Relaxed structures: amorphous SiO2/HfO2 with an oxide layer of 75% Nd and 25% Ge

Each slab has the added oxide between SiO2 below and HfO2 above. Learned potentials melted, quenched and relaxed it. DFT then relaxed only its middle, for up to 12 steps.

A slab (Ge2Hf24Nd6O109Si24), relaxed in r2SCAN:
165
Lattice="10.5 0 0 0 10.5 0 0 0 29" pbc="T T F"
O 1.396 0.926 5.087
O 4.021 1.155 5.129
O 2.792 8.955 5.134
O 6.609 2.054 5.283
O 0.823 3.657 5.393
Si 2.76 0.124 5.548
O 9.337 1.757 5.535
O 4.261 6.503 5.584
O 4.731 3.863 5.657
Si 0.438 2.083 5.777
Si 5.057 2.26 5.815
O 1.676 6.366 5.982
Si 2.963 7.455 5.965
O 9.622 5.495 6.194
Si 7.914 2.068 6.288
Si 0.707 5.04 6.331
Si 5.08 5.308 6.383
O 6.716 5.609 6.395
O 8.079 3.522 6.992
Si 8.201 5.135 6.964
O 2.84 0.066 7.167
O 0.707 1.94 7.359
O 5.08 1.998 7.428
O 3.342 8.028 7.442
O 7.493 1.018 7.478
O 5.368 9.921 7.742
O 1.086 4.467 7.843
O 4.499 5.243 7.912
Si 3.788 9.513 7.935
Si 6.01 0.874 8.157
O 8.447 5.785 8.421
Si 0.792 3.009 8.562
O 6.342 6.632 9.322
O 8.232 8.555 9.307
O 2.101 2.672 9.443
Si 5.005 5.729 9.379
O 10.041 2.928 9.545
Si 7.928 6.92 9.455
O 3.426 9.36 9.539
O 5.838 0.992 9.774
O 3.864 6.677 10.074
O 9.03 0.565 10.174
O 7.601 2.983 10.197
O 5.32 4.358 10.178
Si 8.964 2.181 10.49
Si 3.958 8.218 10.595
Si 8.809 9.485 10.55
O 5.545 8.521 10.741
O 8.728 6.562 10.792
Si 2.459 2.725 10.998
Si 6.518 3.792 11.14
Si 5.215 1.298 11.25
O 3.629 1.626 11.206
O 10.128 8.729 11.168
O 2.557 4.245 11.526
O 0.759 6.359 11.583
Si 9.852 7.178 11.813
O 7.742 9.495 11.776
O 1.323 1.972 11.94
O 5.844 2.571 11.997
O 9.309 2.435 12.068
O 7.07 4.882 12.101
O 3.314 8.423 12.078
Si 6.2 9.155 12.052
O 5.423 0.073 12.276
Si 1.64 5.3 12.451
Si 0.169 2.71 12.888
Nd 1.9 10.17 12.972
O 0.551 4.248 13.109
O 9.246 7.092 13.268
O 6.016 8.213 13.343
O 2.59 6.064 13.464
Nd 7.401 5.928 14.017
Hf 3.961 7.469 14.006
O 0.117 9.513 13.951
O 0.231 1.847 14.236
O 3.48 0.442 14.515
O 4.994 6.06 14.742
O 2.427 8.639 15
O 6.989 1.474 15.109
Nd 4.557 2.471 15.329
O 6.328 4.044 15.318
O 8.955 4.662 15.488
Nd 6.956 9.75 15.489
O 4.884 8.533 15.624
Hf 0.311 9.069 15.8
Ge 0.822 2.059 15.905
Ge 3.649 9.764 15.901
O 2.253 2.983 15.963
Hf 7.821 3.014 16.089
O 7.524 6.964 16.254
O 9.089 10.092 16.287
O 1.396 0.402 16.371
O 10.48 7.222 16.397
O 4.946 0.473 16.616
O 9.747 2.2 16.749
Nd 5.54 5.707 16.951
Hf 9.08 5.999 16.99
O 4.816 3.428 17.464
O 3.172 9.276 17.609
O 7.231 1.866 17.821
O 7.584 4.503 17.75
Hf 9.091 0.547 18.139
O 0.358 4.775 18.08
O 0.19 9.509 18.116
O 7.199 9.846 18.053
O 3.263 5.518 18.153
Hf 1.981 0.244 18.428
Hf 5.566 0.726 18.529
Si 1.731 5.444 18.655
O 3.509 1.462 18.774
O 0.607 1.616 18.793
O 5.784 7.314 18.758
O 8.881 7.329 18.962
Hf 4.03 3.458 19.229
O 1.455 6.933 19.233
Hf 7.249 3.446 19.435
Nd 3.71 7.866 19.534
Hf 7.194 8.427 19.484
O 8.838 2.118 19.607
Hf 10.452 3.308 19.626
Hf 0.003 8.32 19.67
O 5.615 2.236 19.832
O 1.961 4.287 19.897
O 5.493 4.688 19.928
O 5.428 9.712 19.943
O 8.927 4.571 20.044
O 1.892 9.522 20.033
O 8.956 9.764 19.986
O 0.173 0.992 21.608
O 3.683 0.992 21.61
O 7.173 0.992 21.611
O 0.177 6.243 21.608
O 3.681 6.24 21.609
O 7.175 6.242 21.609
O 0.177 3.712 21.797
O 3.679 3.711 21.799
O 7.182 3.712 21.801
O 0.173 8.963 21.811
O 3.677 8.962 21.808
O 7.171 8.961 21.81
Hf 1.929 4.826 22.086
Hf 5.43 4.829 22.086
Hf 8.929 4.826 22.087
Hf 1.925 10.074 22.093
Hf 5.425 10.079 22.098
Hf 8.922 10.075 22.095
Hf 0.175 2.239 23.191
Hf 3.677 2.24 23.193
Hf 7.177 2.24 23.195
Hf 0.174 7.485 23.198
Hf 3.676 7.486 23.198
Hf 7.172 7.486 23.199
O 1.925 0.94 23.564
O 5.426 0.944 23.574
O 8.923 0.94 23.567
O 1.926 3.382 23.611
O 5.428 3.386 23.612
O 8.93 3.384 23.617
O 1.925 6.187 23.564
O 5.426 6.189 23.568
O 8.926 6.189 23.566
O 1.925 8.629 23.62
O 5.422 8.633 23.627
O 8.921 8.63 23.622

A slab (Ge2Hf24Nd6O109Si24), relaxed in r2SCAN:
165
Lattice="10.5 0 0 0 10.5 0 0 0 29" pbc="T T F"
O 1.267 0.123 5.099
O 0.49 7.967 5.204
O 6.557 0.323 5.294
O 2.345 2.781 5.271
O 9.202 10.196 5.34
O 3.813 0.568 5.411
O 9.549 5.747 5.592
Si 2.338 1.19 5.729
O 5.148 8.707 5.7
Si 0.176 9.542 5.671
O 1.743 5.409 5.756
O 7.135 4.186 5.917
O 4.388 4.452 5.984
Si 0.481 6.482 5.989
O 7.004 6.656 6.013
Si 5.132 10.328 5.956
Si 2.765 4.144 6.126
Si 7.849 10.387 6.224
Si 8.097 5.47 6.293
Si 6.256 7.944 6.631
Si 5.749 4.013 6.808
O 7.51 8.94 6.895
O 1.971 1.234 7.312
O 0.181 9.492 7.285
O 5.652 2.505 7.362
O 7.8 0.941 7.486
O 5.297 0.058 7.582
O 0.517 6.892 7.563
O 2.685 3.723 7.697
O 8.501 5.274 7.868
O 5.387 7.601 7.962
Si 6.307 1.23 8.133
O 5.978 4.854 8.198
Si 2.272 2.344 8.442
Si 0.326 8.301 8.354
Si 7.306 5.346 8.981
O 9.42 8.333 9.198
Si 5 8.227 9.349
O 3.673 9.138 9.312
O 3.482 1.744 9.388
O 1.016 2.617 9.4
O 7.311 6.887 9.535
O 1.318 8.382 9.614
O 6.307 1.471 9.708
O 6.099 9.24 9.966
O 7.615 4.528 10.342
Si 8.553 7.597 10.311
O 4.742 7.007 10.401
Si 2.479 9.17 10.383
O 2.079 0.149 10.831
O 0.986 4.844 10.822
Si 1.163 3.288 10.89
Si 3.195 1.374 10.975
O 8.355 2.093 11.115
O 9.312 6.379 11.088
Si 6.771 1.777 11.245
O 2.655 2.862 11.461
O 8.005 8.592 11.519
Si 6.514 9.309 11.508
Si 8.263 5.205 11.665
O 2.882 8.257 11.71
O 0.279 2.381 11.878
Si 4.317 7.355 11.922
O 6.781 0.286 12.033
O 6.022 2.935 12.033
O 4.147 1.004 12.185
Si 9.276 2.457 12.394
Nd 1.408 6.238 12.469
O 5.427 8.487 12.463
O 9.077 4.135 12.633
O 7.423 5.948 12.808
O 3.878 6.178 12.859
Nd 4.268 3.172 13.394
O 8.947 1.509 13.598
O 1.746 4.411 13.688
O 10.318 6.857 13.943
Nd 8.636 9.842 14.011
Hf 8.679 5.643 14.414
O 0.417 9.597 14.643
O 6.514 10.165 14.922
Nd 4.171 9.306 15.038
O 0.696 2.404 15.088
Si 1.209 3.934 15.137
O 5.22 2.167 15.17
O 7.676 4.431 15.462
O 8.216 7.432 15.454
O 10.43 4.857 15.72
Hf 0.625 0.609 15.897
O 2.767 7.636 15.854
O 9 0.204 16.043
Ge 6.125 0.986 16.027
O 2.617 3.944 15.99
O 2.623 0.197 16.071
Nd 0.496 7.62 16.061
O 5.324 7.598 16.39
Ge 7.042 7.511 16.758
O 5.021 10.416 16.952
O 7.092 1.636 17.448
Nd 8.547 3.79 17.379
O 0.286 9.679 17.477
O 7.34 6.04 17.712
Hf 3.567 7.143 17.68
O 9.81 1.884 17.8
O 1.913 2.049 17.828
O 2.018 5.759 17.777
O 7.444 8.955 17.762
Hf 3.088 3.862 17.905
Hf 8.892 0.104 18.035
Hf 3.355 0.52 18.033
O 4.556 5.261 18.229
O 2.823 9.004 18.198
O 4.476 2.41 18.286
O 10.436 7.378 18.664
O 4.998 7.564 19.121
O 10.18 4.072 19.164
Hf 6.093 1.904 19.334
Hf 6.193 5.807 19.346
Hf 1.069 9.067 19.328
Hf 0.625 2.103 19.372
Hf 0.814 5.739 19.395
Hf 6.19 9.106 19.436
O 4.929 0.211 19.527
O 6.998 3.826 19.54
O 10.166 0.202 19.665
O 7.491 0.363 19.747
O 2.175 0.438 19.814
O 2.192 3.873 19.786
O 2.18 7.3 19.933
O 7.361 7.4 19.965
O 1.004 2.114 21.486
O 6.25 2.119 21.492
O 0.995 5.617 21.49
O 6.247 5.613 21.477
O 0.997 9.108 21.492
O 6.25 9.109 21.485
O 3.528 2.112 21.685
O 8.776 2.116 21.68
O 3.521 5.613 21.678
O 8.774 5.616 21.689
O 3.525 9.111 21.68
O 8.775 9.117 21.693
Hf 2.412 0.362 21.971
Hf 7.663 0.366 21.976
Hf 2.411 3.862 21.969
Hf 7.66 3.866 21.97
Hf 2.407 7.363 21.974
Hf 7.662 7.365 21.97
Hf 4.996 2.113 23.074
Hf 10.247 2.115 23.069
Hf 4.997 5.612 23.062
Hf 10.245 5.614 23.077
Hf 4.996 9.11 23.067
Hf 10.248 9.114 23.079
O 1.041 0.364 23.442
O 6.289 0.362 23.443
O 1.04 3.866 23.442
O 6.29 3.869 23.442
O 6.289 7.359 23.438
O 3.849 0.361 23.498
O 9.101 0.371 23.503
O 3.849 3.864 23.495
O 9.098 3.863 23.499
O 1.039 7.365 23.452
O 3.849 7.362 23.494
O 9.097 7.366 23.504

A slab (Ge2Hf24Nd6O109Si24), relaxed in r2SCAN:
165
Lattice="10.5 0 0 0 10.5 0 0 0 30" pbc="T T F"
O 7.506 3.908 5.42
O 5.923 6.235 5.61
O 10.264 2.8 5.698
Si 8.931 3.667 6.206
Si 6.281 4.722 6.181
O 3.517 6.931 6.239
O 1.143 0.468 6.328
O 2.437 2.69 6.334
O 4.933 3.802 6.253
O 5.306 8.948 6.252
O 4.754 1.205 6.545
O 9.44 5.187 6.516
Si 5.055 7.336 6.476
Si 0.943 2.064 6.613
O 1.452 8.335 6.734
Si 3.985 2.627 6.883
O 1.377 5.684 7.059
Si 2.263 7.018 7.242
Si 4.836 10.209 7.21
Si 1.723 9.815 7.313
O 8.547 2.899 7.589
O 3.308 9.922 7.638
O 6.855 5.044 7.671
Si 10.419 5.594 7.737
O 5.298 7.05 8.063
O 0.447 2.175 8.183
O 3.798 2.827 8.487
O 10.167 6.987 8.514
O 5.816 10.239 8.516
Si 6.586 6.3 8.655
O 7.691 7.498 8.72
O 1.031 9.946 8.734
Si 9.658 3 8.768
O 2.628 7.058 8.822
O 10.247 4.505 8.92
Si 9.036 7.4 9.591
Si 5.74 0.404 9.995
Si 3.557 2.499 10.041
O 9.27 2.233 10.072
O 9.415 8.864 10.113
O 6.756 1.638 10.211
O 6.432 5.713 10.165
Si 0.415 9.515 10.167
O 4.288 1.071 10.329
Si 2.667 7.465 10.402
O 2.033 2.429 10.557
O 8.859 6.304 10.812
O 1.275 8.244 10.783
O 4.225 3.708 10.931
O 3.826 8.431 10.981
O 6.03 9.727 11.041
Si 8.008 2.204 11.053
O 2.722 6.027 11.13
O 0.246 0.194 11.217
Si 7.572 5.365 11.292
O 7.769 3.769 11.381
Si 3.469 4.816 11.884
Si 4.927 9.046 12.036
O 8.376 1.149 12.223
Ge 1.722 2.466 12.325
Si 9.972 0.815 12.562
O 0.031 2.356 12.622
O 2.39 4.035 12.793
O 4.609 5.368 12.847
O 7.198 5.787 12.787
O 5.676 7.801 12.755
O 2.581 1.242 13.141
O 4.705 10.045 13.263
Si 5.788 6.318 13.381
Nd 10.463 7.903 13.432
O 10.322 10.329 13.742
Nd 4.722 1.802 13.846
O 2.015 8.401 14.163
O 8.421 8.155 14.463
O 6.314 3.442 14.595
O 6.595 0.937 15.042
O 5.649 6.476 14.966
Nd 6.498 9.081 14.996
O 0.279 6.47 15.089
O 8.868 2.339 15.182
O 1.061 3.037 15.344
Nd 1.902 10.394 15.269
Si 7.268 2.363 15.455
O 3.532 1.813 15.734
O 3.624 4.615 15.972
Nd 2.28 7.029 16.021
Si 10.224 2.43 16.137
Hf 5.828 4.791 16.225
Ge 2.596 3.202 16.296
O 7.663 5.351 16.471
Nd 9.14 7.176 16.518
O 0.2 0.958 16.622
O 3.562 9.046 16.598
O 0.653 8.778 16.713
O 6.844 2.934 16.929
O 7.273 8.633 17.012
O 9.78 3.491 17.278
O 2.004 3.141 17.925
O 1.769 5.954 18.203
O 2.227 0.453 18.278
O 5.851 5.145 18.267
Hf 0.35 9.968 18.305
O 8.92 0.424 18.424
Hf 7.841 4.159 18.395
O 9.27 5.739 18.454
Hf 3.685 9.516 18.533
O 5.605 10.419 18.57
Hf 0.53 4.349 18.808
Hf 7.471 9.493 18.764
O 9.437 8.46 18.942
O 4.239 7.664 19.183
O 1.842 8.65 19.295
O 7.097 2.558 19.517
O 4.099 2.635 19.738
O 9.308 3.483 19.659
O 7.096 7.83 19.85
Hf 2.34 1.761 19.907
Hf 5.599 6.332 19.901
Hf 2.305 6.817 19.915
Hf 5.556 1.413 20.031
Hf 9.004 1.592 20.084
Hf 8.988 6.842 20.066
O 0.326 0.501 20.294
O 1.147 3.237 20.28
O 7.46 5.391 20.41
O 0.419 5.903 20.448
O 3.825 0.147 20.488
O 3.856 5.548 20.533
O 7.426 0.214 20.558
O 2.156 1.46 22.148
O 5.657 1.464 22.148
O 9.157 1.459 22.149
O 2.155 6.707 22.131
O 5.653 6.711 22.131
O 9.159 6.708 22.135
O 2.156 4.178 22.332
O 5.658 4.183 22.334
O 9.16 4.178 22.33
O 2.155 9.433 22.339
O 5.658 9.436 22.342
O 9.156 9.432 22.338
Hf 0.406 0.047 22.63
Hf 3.906 0.047 22.63
Hf 7.408 0.048 22.632
Hf 0.408 5.295 22.613
Hf 3.906 5.294 22.613
Hf 7.41 5.294 22.611
Hf 2.157 2.71 23.73
Hf 5.658 2.712 23.729
Hf 9.159 2.712 23.729
Hf 2.155 7.953 23.721
Hf 5.656 7.954 23.721
Hf 9.156 7.956 23.722
O 0.41 1.413 24.106
O 3.908 1.412 24.105
O 7.408 1.415 24.107
O 0.407 3.857 24.148
O 3.906 3.855 24.146
O 7.41 3.857 24.144
O 0.41 6.658 24.09
O 3.905 6.657 24.089
O 7.405 6.66 24.084
O 3.905 9.098 24.15
O 0.404 9.1 24.152
O 7.407 9.1 24.154

A slab (Ge2Hf24Nd6O109Si24), relaxed in r2SCAN:
165
Lattice="10.5 0 0 0 10.5 0 0 0 29" pbc="T T F"
O 0.204 5.249 5.044
O 2.096 7.242 5.177
O 9.776 2.42 5.299
O 7.091 1.838 5.444
O 10 7.893 5.399
O 7.37 8.236 5.382
O 4.869 7.239 5.513
O 8.949 10.359 5.508
Si 0.604 6.722 5.665
Si 8.625 1.405 5.931
Si 10.411 3.842 5.881
O 4.255 3.054 6.049
Si 3.409 7.758 6.022
Si 8.78 8.806 5.981
O 3.461 9.398 6.046
Si 6.324 7.329 6.235
Si 5.748 2.313 6.332
O 7.015 5.874 6.424
O 1.421 3.504 6.464
O 9.135 4.276 6.793
O 5.224 0.851 6.853
O 2.651 1.291 7.04
Si 2.862 2.906 6.971
Si 3.783 0.12 7.077
O 6.499 3.457 7.204
Si 7.624 4.631 7.248
O 0.657 6.54 7.282
O 3.221 7.095 7.5
O 8.755 1.414 7.574
O 8.639 8.682 7.629
O 6.136 8.044 7.698
Si 1.826 6.92 8.323
O 3.176 3.6 8.429
O 3.758 9.966 8.539
Si 7.291 8.768 8.588
O 7.843 4.937 8.812
O 7.026 10.352 8.836
Si 8.291 0.886 9.021
O 1.616 8.339 9.12
O 5.196 5.465 9.334
Si 3.655 4.82 9.427
O 2.344 5.812 9.368
Si 6.802 5.897 9.741
O 7.296 7.508 9.686
Si 2.757 9.412 9.695
O 7.906 2.152 9.912
O 9.333 10.493 9.922
O 1.983 0.201 10.29
O 3.655 8.666 10.818
O 3.427 4.199 10.921
O 7.033 5.56 11.301
Si 7.606 2.23 11.519
Si 9.201 10.221 11.533
Si 1.504 0.63 11.812
O 6.055 2.238 11.757
O 1.176 2.179 11.98
O 1.192 5.508 12.039
O 8.429 3.509 12.105
O 3.783 6.366 12.078
O 8.601 8.853 12.072
O 0.227 10.149 12.128
O 8.35 0.93 12.231
Si 2.746 5.132 12.166
Si 3.566 7.953 12.294
Nd 3.919 2.311 12.357
Si 7.778 4.954 12.605
Nd 0.042 7.49 12.576
O 2.777 0.32 12.75
O 2.18 8.214 13.04
O 9.106 5.639 13.221
O 4.76 8.459 13.292
O 2.837 4.114 13.413
Nd 0.296 3.779 13.591
O 6.611 4.572 13.703
O 7.138 7.296 14.203
O 4.445 1.629 14.397
Nd 7.899 9.486 14.489
O 9.868 8.209 14.559
Ge 5.526 7.504 14.762
Nd 3.458 9.885 14.815
O 8.636 3.219 14.95
Ge 7.096 4.038 15.285
O 0.473 5.564 15.311
O 4.414 6.345 15.339
O 0.387 2.085 15.466
O 5.661 9.08 15.66
Si 4.383 2.286 15.849
Hf 9.452 6.804 15.82
O 8.361 0.853 16.046
Si 9.373 2.116 15.982
O 5.927 2.929 16.013
O 2.302 8.521 16.153
O 3.28 3.374 16.342
O 7.647 5.388 16.3
O 8.167 8.308 16.514
Nd 2.552 5.672 16.576
O 3.687 1.017 16.689
O 9.187 2.75 17.49
O 0.06 7.33 17.524
Hf 2.095 2.072 17.703
O 0.992 0.299 17.904
O 6.014 0.319 17.907
O 1.176 3.791 17.913
O 5.695 7.254 17.879
Hf 1.71 8.779 17.937
Hf 6.962 8.952 17.91
Hf 7.505 1.747 18.343
Hf 7.079 5.712 18.306
O 6.581 3.691 18.36
O 4.006 5.144 18.552
O 2.542 7.05 18.558
O 8.411 10.305 18.652
O 8.908 5.189 18.904
O 8.021 7.481 19.019
O 3.393 9.319 19.013
O 3.593 2.099 19.108
Hf 10.211 3.674 19.314
Hf 4.706 0.252 19.432
Hf 9.921 6.985 19.438
Hf 4.367 7.186 19.367
Hf 10.114 0.358 19.486
Hf 4.886 3.689 19.472
O 8.84 2.046 19.797
O 0.408 8.907 19.808
O 0.892 1.983 19.867
O 5.831 9.002 19.882
O 6.05 1.852 19.969
O 0.63 5.441 20.003
O 5.927 5.585 20.005
O 4.762 0.215 21.574
O 10.014 0.216 21.573
O 4.762 3.715 21.575
O 10.013 3.714 21.57
O 4.763 7.214 21.571
O 10.012 7.22 21.572
O 2.041 0.219 21.767
O 7.291 0.212 21.772
O 2.041 3.718 21.769
O 7.289 3.711 21.769
O 2.04 7.22 21.764
O 7.29 7.216 21.77
Hf 0.927 1.968 22.055
Hf 6.175 1.962 22.058
Hf 0.926 5.469 22.052
Hf 6.176 5.463 22.057
Hf 0.924 8.969 22.053
Hf 6.176 8.964 22.058
Hf 3.51 0.216 23.158
Hf 8.764 0.214 23.16
Hf 3.512 3.717 23.16
Hf 8.763 3.713 23.156
Hf 3.51 7.217 23.155
Hf 8.763 7.216 23.158
O 4.807 1.964 23.532
O 10.058 1.967 23.528
O 4.809 5.468 23.531
O 10.059 5.468 23.525
O 4.801 8.964 23.526
O 10.054 8.969 23.528
O 2.365 1.968 23.584
O 7.616 1.965 23.585
O 2.366 5.469 23.579
O 7.618 5.463 23.581
O 2.36 8.968 23.583
O 7.612 8.965 23.591

A slab (Ge2Hf24Nd6O109Si24), relaxed in r2SCAN:
165
Lattice="10.5 0 0 0 10.5 0 0 0 29" pbc="T T F"
O 7.592 0.254 5.128
O 5.003 0.852 5.118
O 8.409 8.034 5.133
O 2.281 0.068 5.404
O 10.147 10.115 5.354
O 7.334 5.437 5.505
O 4.732 4.597 5.568
O 6.743 2.852 5.673
Si 8.635 9.6 5.655
Si 6.46 1.243 5.788
O 2.041 4.934 5.841
Si 3.574 0.929 5.916
O 3.147 2.494 5.871
O 9.927 5.965 5.938
Si 8.407 6.592 5.963
Si 6.264 4.363 6.123
Si 3.355 4.049 6.256
Si 0.918 10.482 6.302
Si 0.693 5.272 6.709
O 0.814 1.424 7.025
O 8.428 9.501 7.264
O 3.861 0.274 7.392
O 6.341 0.931 7.381
O 0.218 3.897 7.374
O 7.872 6.981 7.455
O 0.94 9.397 7.506
O 5.873 8.886 7.571
O 6.105 4.55 7.755
O 3.555 4.084 7.882
O 1.153 6.205 7.937
Si 7.405 8.448 7.96
Si 5.293 10.36 8.033
Si 0.314 2.493 8.115
O 9.287 2.164 8.508
Si 4.897 4.13 8.795
Si 0.511 9.584 9.104
O 1.303 2.549 9.387
O 9.531 10.214 9.379
Si 0.734 6.505 9.483
O 5.291 0.093 9.608
O 5.225 2.736 9.573
O 0.43 8.074 9.644
O 7.459 8.387 9.557
Si 9.023 1.202 9.79
O 4.875 5.255 9.941
O 1.484 0.044 10.005
O 9.93 5.652 9.968
O 7.493 1.387 10.16
Si 5.897 1.456 10.277
O 1.921 6.245 10.611
Si 1.162 1.533 10.683
O 7.442 5.001 10.786
O 10.023 1.609 11.01
Si 7.25 8.041 11.1
Si 5.911 5.449 11.169
Si 8.895 5.6 11.242
O 6.012 7.049 11.416
O 8.598 7.241 11.616
O 5.592 1.247 11.851
O 6.987 9.409 11.899
O 1.893 2.046 11.979
Si 2.089 6.818 12.111
O 4.271 9.532 12.058
O 1.698 8.441 12.318
O 5.365 4.578 12.404
Si 5.694 10.229 12.46
O 9.492 4.975 12.566
O 3.559 7.082 12.813
Si 3.227 8.737 12.998
O 1.249 6.021 13.228
Nd 0.753 3.467 13.49
Nd 9.896 7.471 13.82
Si 4.728 4.241 13.865
O 3.133 4.081 14.021
O 5.844 10.329 14.039
O 9.278 2.221 14.14
O 9.421 9.727 14.188
O 5.472 2.977 14.536
O 3.211 9.304 14.472
Ge 10.105 0.763 14.744
O 5 5.658 14.727
O 7.806 7.072 14.694
O 1.266 1.26 14.87
Nd 3.989 0.93 15.072
Nd 2.469 6.085 15.341
Ge 6.46 6.312 15.491
Nd 7.541 2.69 15.701
O 0.783 4.501 15.7
O 0.648 7.606 15.709
Nd 7.472 9.526 15.723
O 5.861 7.775 16.246
O 5.998 0.908 16.257
O 9.255 0.767 16.352
O 6.813 4.949 16.546
O 1.796 6.124 17.558
O 9.098 8.963 17.595
O 1.501 2.561 17.678
O 9.411 2.953 17.731
Hf 0.45 4.41 17.674
Hf 0.338 7.867 17.673
O 1.226 9.79 17.723
O 4.244 2.677 17.825
O 9.65 6.082 17.825
Hf 0.23 1.04 17.927
O 6.756 2.665 17.928
O 4.468 6.131 17.886
O 4.098 9.745 17.858
O 6.643 9.668 17.996
Hf 5.497 4.327 18.187
Hf 5.343 8.069 18.193
Hf 5.598 0.941 18.302
O 6.992 7.568 19.233
Hf 2.815 2.642 19.337
Hf 2.886 6.149 19.327
O 1.712 7.874 19.331
Hf 8.191 9.51 19.329
Hf 2.679 9.705 19.339
Hf 8.209 2.734 19.375
O 1.75 4.422 19.387
O 7.029 4.596 19.427
Hf 8.441 6.125 19.439
O 9.519 0.827 19.556
O 1.668 0.952 19.583
O 7.069 0.918 19.676
O 4.207 0.931 19.84
O 4.264 4.378 19.829
O 4.181 7.917 19.844
O 9.525 4.367 19.897
O 9.504 7.902 19.889
O 3.095 2.642 21.486
O 8.344 2.646 21.497
O 3.092 6.146 21.49
O 8.339 6.148 21.503
O 3.09 9.637 21.486
O 8.338 9.641 21.498
O 0.371 2.643 21.691
O 5.624 2.641 21.687
O 0.368 6.143 21.691
O 5.622 6.142 21.684
O 0.367 9.639 21.695
O 5.619 9.639 21.692
Hf 4.51 0.89 21.969
Hf 9.758 0.891 21.98
Hf 4.508 4.391 21.968
Hf 9.756 4.392 21.983
Hf 4.505 7.89 21.971
Hf 9.752 7.891 21.985
Hf 1.848 2.639 23.074
Hf 7.093 2.64 23.08
Hf 1.843 6.14 23.076
Hf 7.088 6.14 23.084
Hf 1.847 9.637 23.076
Hf 7.092 9.639 23.084
O 3.141 0.888 23.439
O 3.141 4.387 23.443
O 3.141 7.893 23.45
O 0.701 0.891 23.503
O 5.946 0.892 23.503
O 8.388 0.893 23.451
O 0.7 4.393 23.505
O 5.945 4.393 23.5
O 8.388 4.388 23.458
O 0.699 7.888 23.507
O 5.945 7.887 23.503
O 8.388 7.895 23.463
